Relaxed structures from a DFT study of interstitial O near the interface of amorphous Al2O3 on amorphous InGaZn4O7

They can include metastable forms and reference structures, such as a clean host or a free molecule. Learned potentials proposed many of the starting structures, and made any amorphous part.

A periodic cell (Al104Ga22In22O311Zn88, charge -1, net moment 1 μB), relaxed in HSE06:
547
Lattice="11 11 0 -11 11 0 0 0 25.5228" pbc="T T T"
Zn 3.503 4.389 0.045
Al -7.425 12.343 0.044
Al 3.627 12.363 -0.002
Zn 0.511 12.376 0.08
Zn 3.606 15.392 0.056
Zn 0.538 1.363 0.154
O -2.457 7.792 0.153
O -5.582 14.852 0.204
O 5.589 14.987 0.176
O -2.42 18.733 0.182
Al -0.325 4.609 0.319
Zn 5.108 8.639 0.345
Zn 2.296 17.954 0.321
Zn 2.224 7.005 0.361
Zn -0.503 7.934 0.382
Zn -5.921 8.645 0.361
Al -0.27 15.617 0.363
Zn -0.453 18.912 0.401
Ga 6.659 11.48 0.478
O -4.04 9.73 0.599
O 7.005 9.708 0.555
Ga -4.441 11.495 0.558
In -3.403 16.808 0.609
In -3.46 5.832 0.656
O -7.813 8.842 0.761
O 3.217 8.869 0.752
O 2.981 5.641 1.421
O -5.006 7.204 1.415
O 6.026 7.2 1.413
Zn -2.42 13.319 1.375
Zn 8.62 13.288 1.412
O 3.001 16.611 1.442
O -7.089 12.852 1.703
O 3.965 12.894 1.659
O -0.56 1.567 1.819
O -0.585 12.585 1.782
O -3.256 15.014 2.043
O -3.21 3.959 2.075
O -0.118 4.49 2.099
O 0.88 7.627 2.09
In 7.744 8.443 2.103
In -3.264 8.453 2.104
O 6.864 12.345 2.086
O 0.856 18.622 2.104
O -4.189 12.385 2.151
O -0.163 15.533 2.163
In -5.316 14.214 2.264
In 5.743 14.201 2.257
Zn 4.47 6.529 2.357
Zn 4.46 17.53 2.39
O -2.376 6.578 2.523
Zn 1.361 5.72 2.57
Zn -8.645 8.898 2.592
Zn 2.388 8.923 2.586
Zn 1.365 16.736 2.574
O -2.303 17.625 2.601
Zn -0.32 10.924 2.728
Zn 10.706 10.91 2.785
O -1.464 9.363 2.933
O -1.479 20.384 2.939
O 1.669 10.709 3.012
Ga 3.054 11.994 3.007
Zn 0.334 2.812 3.149
O -9.332 10.68 3.063
Ga -7.96 11.962 3.068
Zn 0.322 13.809 3.118
O 4.848 4.891 3.313
O 4.885 15.878 3.309
Zn -0.485 7.727 3.533
Zn -0.551 18.684 3.517
In -2.063 4.838 3.631
O -7.212 7.924 3.625
O 3.797 7.925 3.609
O -4.039 9.583 3.639
O 6.945 9.583 3.623
In -2.06 15.825 3.626
O 2.163 2.448 3.821
O 4.375 11.039 3.83
Zn 6.296 11.637 3.841
O 2.173 13.466 3.772
O -6.614 11.017 3.868
Zn -4.715 11.661 3.886
O 5.564 13.543 4.348
O 1.957 5.477 4.446
Zn -5.712 8.946 4.438
Zn 5.299 8.922 4.438
O -5.512 13.564 4.384
O 1.957 16.47 4.453
In 3.437 3.858 4.648
Ga -2.36 10.021 4.581
Ga 8.632 10.005 4.582
In 3.439 14.872 4.616
O -0.786 3.425 4.679
O -0.733 11.178 4.745
O -0.797 14.381 4.686
Zn -5.232 5.713 4.839
O 10.267 11.163 4.786
Zn -5.253 16.718 4.832
O 0.935 8.416 4.872
O 0.903 19.376 4.865
O -1.036 6.34 5
Zn 2.615 7.325 5.071
Zn -9.975 10.323 5.141
Zn 1.049 10.376 5.056
O -1.046 17.291 5.057
Zn 2.596 18.326 5.079
O -3.408 5.024 5.289
O -3.431 16.009 5.269
O -3.332 11.434 5.355
O 7.661 11.416 5.352
O -4.652 7.369 5.558
O 6.342 7.364 5.564
In 0.384 4.849 5.731
Zn 4.23 11.456 5.721
In 0.383 15.822 5.735
O -2.075 8.65 5.785
Zn -6.761 11.455 5.757
O -2.086 19.622 5.766
Ga -2.872 6.877 5.901
Zn -1.582 12.57 5.909
Ga -2.879 17.852 5.899
Zn 9.404 12.517 5.95
O 4.628 4.659 6.098
O 4.638 15.633 6.08
O -5.898 9.74 6.202
O 5.081 9.739 6.185
O -8.619 11.202 6.222
O 2.372 11.199 6.205
In -4.57 14.23 6.19
In 6.442 14.212 6.177
In -0.249 7.971 6.588
In -0.268 18.929 6.588
O 1.791 3.584 6.676
O 1.794 14.572 6.676
O 3.238 7.726 6.852
Zn -4.363 10.809 6.915
Zn 6.615 10.807 6.906
O 3.236 18.73 6.854
Zn 1.5 1.661 7.028
O -5.635 12.457 7.033
O 5.347 12.455 7.007
Zn 1.503 12.65 7.039
O 8.179 13.448 7.148
O -2.821 13.464 7.141
Zn -5.694 8.127 7.227
Zn 5.303 8.133 7.231
O 0.547 6.171 7.411
O 0.558 17.152 7.426
Zn -8.272 9.577 7.477
Zn 2.732 9.581 7.462
O -0.311 1.46 7.609
O 0.744 9.393 7.626
O -0.315 12.458 7.598
O 0.722 20.419 7.552
O -2.277 6.912 7.726
O -2.278 17.91 7.728
Zn 4.678 5.132 7.981
Zn 4.681 16.116 7.969
Zn 2.304 6.801 8.246
O 6.254 15.045 8.184
O -4.753 15.05 8.199
Zn 2.312 17.788 8.244
Ga 1.968 3.833 8.529
O -5.403 6.759 8.536
O 5.601 6.769 8.544
O -4.229 9.67 8.465
O 6.76 9.667 8.456
Zn -1.308 13.857 8.547
Ga 1.966 14.83 8.528
Zn -1.297 2.861 8.554
Zn -6.772 12.18 8.588
Zn 4.234 12.178 8.578
Zn 0.032 10.833 8.665
Zn 0.031 21.823 8.659
Zn -3.688 5.636 8.821
Zn -4.016 13.369 8.802
Zn 6.995 13.376 8.809
Zn -3.691 16.635 8.835
O -7.173 10.297 8.928
O 3.83 10.296 8.921
O -8.452 13.116 8.896
O 2.554 13.115 8.898
Zn -0.751 5.727 8.954
Zn -0.75 16.722 8.959
O 3.106 5.123 9.116
In -2.669 8.522 9.127
In 8.318 8.518 9.124
O 3.113 16.116 9.113
O -2.213 4.472 9.345
O -2.213 15.474 9.348
O 0.393 4.011 9.425
O 0.393 15.004 9.426
O -1.503 10.13 9.718
O 9.493 10.123 9.712
O 2.4 7.711 9.892
O -5.323 12.41 9.94
O 5.685 12.409 9.932
O 2.38 18.725 9.876
Zn -5.293 10.249 10.102
Zn 5.705 10.248 10.104
O -2.448 13.047 10.078
O 8.561 13.045 10.086
O -0.53 7.112 10.284
O -9.83 10.962 10.266
O 1.176 10.972 10.272
O -0.535 18.113 10.285
O -3.454 7.104 10.41
Zn -5.465 7.281 10.399
Zn 5.531 7.282 10.408
O -3.456 18.104 10.418
In -8.15 9.61 10.699
In 2.851 9.611 10.693
Ga -2.437 11.382 10.836
Ga 8.563 11.374 10.835
In -8.858 12.688 10.983
In 2.152 12.691 10.988
Ga -2.572 3.681 11.113
Ga 1.106 7.257 11.079
Ga -2.581 14.681 11.111
Ga 1.102 18.258 11.076
Zn 3.474 5.108 11.234
O -6.231 8.847 11.246
Zn 3.478 16.103 11.234
O 4.771 8.85 11.252
Zn 0.409 4.398 11.391
Zn -0.215 9.975 11.408
O -3.833 10.416 11.394
O 7.168 10.406 11.397
Ga -5.602 13.476 11.402
Ga 5.41 13.466 11.402
O -4.398 14.894 11.371
O 6.611 14.888 11.365
Zn 0.404 15.401 11.387
Zn -0.22 20.961 11.404
O -7.304 14.181 11.486
O 3.71 14.179 11.495
Zn -2.009 6.961 11.728
Zn -2.01 17.96 11.733
O -7.523 11.313 11.829
O 3.494 11.314 11.823
O -1.399 4.93 11.851
O -6.046 6.144 11.946
O -1.404 15.929 11.853
O 4.952 6.143 11.952
O 1.203 8.814 12.045
O 1.713 5.76 12.065
O 1.715 16.763 12.058
O 1.202 19.811 12.051
O 0.731 2.654 12.164
O -1.201 11.439 12.175
O 9.798 11.426 12.175
O 0.738 13.663 12.163
O -1.587 8.659 12.653
O -1.588 19.655 12.66
Zn -4.523 5.298 12.785
Zn -4.53 16.297 12.798
O -2.528 2.637 12.904
O -2.541 13.632 12.889
Zn -6.26 7.852 12.983
Zn 4.744 7.853 12.989
Zn -3.247 9.59 13.03
Zn 7.75 9.583 13.042
Ga -0.804 1.968 13.13
O -5.38 12.642 13.143
O 5.641 12.631 13.141
Ga -0.807 12.986 13.133
Al -6.888 11.536 13.428
Al 4.13 11.529 13.424
O -2.992 6.244 13.612
O -2.999 17.239 13.627
Zn 0.03 8.582 13.695
Zn 0.029 19.585 13.705
Zn -1.326 5.286 13.801
Zn -1.336 16.278 13.805
O 3.018 7.532 13.886
O 3.012 18.538 13.881
Al 2.016 6.069 14.041
Al 2.011 17.072 14.032
O -4.647 8.338 14.102
O 6.349 8.323 14.124
Ga -3.88 13.417 14.12
Ga 7.128 13.418 14.129
Zn 1.58 13.687 14.148
Zn -6.684 14.246 14.113
Zn 4.323 14.249 14.096
Zn 1.565 2.696 14.166
O 2.744 4.431 14.245
O 0.233 6.676 14.233
O 2.738 15.429 14.225
O 0.22 17.67 14.227
O -6.766 9.989 14.347
O 4.242 9.986 14.35
O -7.819 12.659 14.299
O 3.2 12.658 14.289
O 6.199 15.066 14.342
O 0.187 1.247 14.439
O -0.437 3.749 14.405
O 0.207 12.245 14.419
O -0.471 14.724 14.401
O -4.807 15.064 14.36
O 7.228 10.629 14.634
O -3.779 10.655 14.61
O 1.253 9.628 14.839
O 1.248 20.635 14.855
Al -3.421 7.325 14.972
Al -8.137 8.92 14.953
Al 2.869 8.919 14.95
Al -3.427 18.309 14.996
Al -5.195 9.773 15.255
Al 5.802 9.757 15.279
Al -10.631 11.003 15.582
Al 0.383 11 15.556
O -1.942 7.83 15.838
O -3.187 12.893 15.767
O 7.807 12.88 15.784
O -1.953 18.816 15.868
O 4.356 5.686 16.034
O 1.822 6.004 15.986
O -1.273 10.424 15.957
O 9.724 10.408 15.995
Al -2.858 11.186 15.982
Al 8.137 11.171 16.008
O 4.348 16.691 15.991
O 1.818 17.006 15.972
Al -0.221 3.796 16.122
Al 0.197 6.721 16.056
Al -0.234 14.759 16.118
Al 2.963 15.445 16.133
Al -5.093 15.767 16.081
Al 5.901 15.783 16.057
Al 0.181 17.705 16.051
Al 2.964 4.447 16.163
O -4.191 6.387 16.219
O -6.406 14.241 16.181
O 4.611 14.243 16.164
O 1.505 14.253 16.25
O -4.177 17.362 16.25
O 1.505 3.265 16.275
O -0.886 5.436 16.595
O -7.815 8.401 16.595
O 3.197 8.415 16.592
O -5.666 11.162 16.56
O 5.355 11.155 16.573
O -0.888 16.404 16.59
O -4.593 8.916 16.69
O 6.37 8.882 16.721
O -3.591 4.171 16.971
Al -1.257 8.968 16.967
O -3.592 15.143 17.005
Al -1.271 19.949 17.011
O 0.346 8.197 17.07
O 0.935 11.537 17.051
O -10.095 11.562 17.076
Al -6.162 12.775 17.127
Al 4.867 12.781 17.121
O 0.332 19.177 17.069
O -1.145 2.903 17.249
O -1.137 13.852 17.257
Al 3.537 6.486 17.435
Al 3.522 17.495 17.395
Al -2.436 5.37 17.549
Al 1.643 12.996 17.522
Al -3.027 13.513 17.539
Al 7.975 13.552 17.529
Al 1.621 2.014 17.553
Al -2.431 16.347 17.561
O -3.25 11.038 17.725
O 7.755 10.983 17.746
Al 6.448 7.439 17.823
Al -4.569 7.464 17.778
Al 1.94 8.657 17.831
Al 1.914 19.629 17.832
O 3.066 4.733 17.95
O 3.309 12.53 17.935
O 3.074 15.738 17.907
Al 6.1 10.231 18
Al -4.9 10.253 17.977
O -7.716 12.526 17.954
O -4.832 13.329 18.213
O 6.189 13.348 18.211
O -5.961 6.551 18.409
O 5.047 6.54 18.461
O -3.204 6.615 18.555
O 2.443 7.208 18.63
O -3.188 17.573 18.586
O 2.424 18.18 18.622
O -1.512 9.434 18.66
O -1.52 20.392 18.717
O -8.811 10.015 18.833
O 2.242 10.042 18.832
O 1.093 2.958 18.941
O 1.12 13.945 18.906
O -5.031 8.816 19.049
Al -0.802 3.08 19.105
O -1.831 4.584 19.103
O 6.007 8.803 19.099
O -2.208 12.902 19.113
O 8.803 12.894 19.075
Al -0.773 14.054 19.116
O -1.79 15.564 19.105
Al -7.684 11.309 19.241
Al 3.353 11.342 19.248
O -5.923 11.116 19.317
Al -2.048 11.14 19.263
O 5.109 11.131 19.328
Al 8.958 11.131 19.255
Al 2.507 4.202 19.514
Al 2.535 15.188 19.457
Al -5.256 14.095 19.72
Al 5.752 14.113 19.724
O -4.527 4.708 20.039
O 1.128 5.327 20.06
Al -2.814 5.65 20.148
Al -5.782 5.949 20.059
Al 5.199 5.923 20.108
O 0.753 8.43 20.137
Al -0.972 8.515 20.051
O -7.047 14.128 20.119
O 3.958 14.129 20.07
O -4.533 15.682 20.083
O 1.18 16.27 20.091
O -0.297 11.26 20.226
O 10.689 11.285 20.249
Al -2.796 16.547 20.189
O 0.698 19.372 20.155
Al -1.043 19.47 20.15
Al 2.038 6.975 20.335
Al 2.046 17.955 20.334
Al -9.84 10.122 20.425
Al 1.192 10.17 20.404
O -1.636 7.003 20.455
O -3.285 10.731 20.512
O 3.564 5.587 20.642
Al 5.072 8.635 20.592
Al -5.955 8.656 20.551
O 7.76 10.834 20.564
O 3.607 16.603 20.622
O -1.782 17.993 20.585
O -8.554 11.405 20.773
O 2.463 11.433 20.777
O -0.489 3.055 20.944
O -7.682 8.355 20.947
Al -4.9 11.336 20.852
Al 6.111 11.375 20.878
O -0.403 14.014 20.94
O 3.337 8.335 20.98
O -5.09 13.054 21.127
O 5.893 13.095 21.147
O 5.864 7.139 21.223
O -5.116 7.18 21.158
Al 0.53 4.408 21.41
Al 0.668 15.308 21.442
O -1.461 9.193 21.629
Al -0.253 1.45 21.654
O -5.705 9.985 21.66
O 5.326 9.989 21.659
Al -0.244 12.416 21.691
O -1.429 20.286 21.663
Al -6.698 13.623 21.845
Al 4.202 13.688 21.847
O 2.125 3.8 22.025
O -2.651 5.606 22.022
O 2.325 14.729 22.046
O 1.825 6.663 22.136
O -2.458 16.276 22.07
O 1.89 17.649 22.13
Al -1.964 7.339 22.172
Al -2.669 10.412 22.209
Al 8.421 10.524 22.229
O -10.018 10.047 22.344
O 0.948 10.113 22.348
O -1.853 12.04 22.287
Al -1.96 18.004 22.333
Al 3.253 5.335 22.508
O 9.251 12.151 22.539
Al 3.359 16.377 22.498
Al -8.641 11.314 22.558
Al 2.369 11.345 22.57
Al -8.008 8.099 22.724
Al 2.983 8.075 22.745
O 3.988 12.151 22.74
O -7.038 12.155 22.761
O -6.352 15.081 22.828
O 4.777 15.132 22.784
O 1.073 1.612 22.909
O -0.251 4.874 22.944
O 1.111 12.637 22.942
O -3.36 8.045 22.951
O -4.151 11.302 23.016
O 6.84 11.363 22.977
O 0.014 15.763 23.016
O -6.746 6.884 23.13
Al 5.962 7.177 23.114
Al -4.995 7.268 23.052
O 7.678 7.76 23.074
O 4.192 6.822 23.168
Al -2.062 4.644 23.341
O -0.571 7.529 23.28
O -0.524 18.454 23.251
Al -0.409 20.284 23.302
Al -0.384 9.348 23.353
Al -5.913 10.586 23.388
Al 5.078 10.588 23.364
O 7.575 14.414 23.395
Al -1.95 15.179 23.373
O -7.732 9.862 23.478
O 3.269 9.855 23.47
Al 7.903 12.694 23.538
O -3.644 14.3 23.456
Al 0.808 6.381 23.646
Al -2.987 12.648 23.615
Al 0.881 17.34 23.643
Al 1.62 3.269 23.741
O -1.29 13.5 23.752
Al 1.69 14.344 23.788
O 8.925 9.922 23.884
O -2.022 9.987 23.891
Al -5.038 15.176 24.043
Al 6.07 15.27 23.981
O 2.244 5.096 24.083
O -5.231 8.884 24.094
O 5.791 8.854 24.053
O 2.395 16.143 24.09
O -4.416 5.932 24.17
O 1.934 7.891 24.212
O 1.965 18.875 24.2
O -4.561 16.845 24.277
Al 7.708 8.837 24.539
Al -3.31 8.945 24.555
O 3.137 13.765 24.677
O -8.048 13.726 24.77
O 0.341 3.181 25.049
Al -8.898 9.57 24.974
Al 2.126 9.602 24.983
O 0.28 20.524 25.023
O -1.939 4.784 25.124
O 0.304 9.569 25.069
O -6.005 11.399 25.098
O 5.053 11.399 25.072
O -1.877 15.684 25.13
O -3.056 12.386 25.344
O 8.014 12.483 25.26
O 0.65 14.268 25.277
O 0.333 6.18 25.416
O 0.39 17.172 25.422
O -8.865 11.31 25.507
O 2.173 11.356 25.468
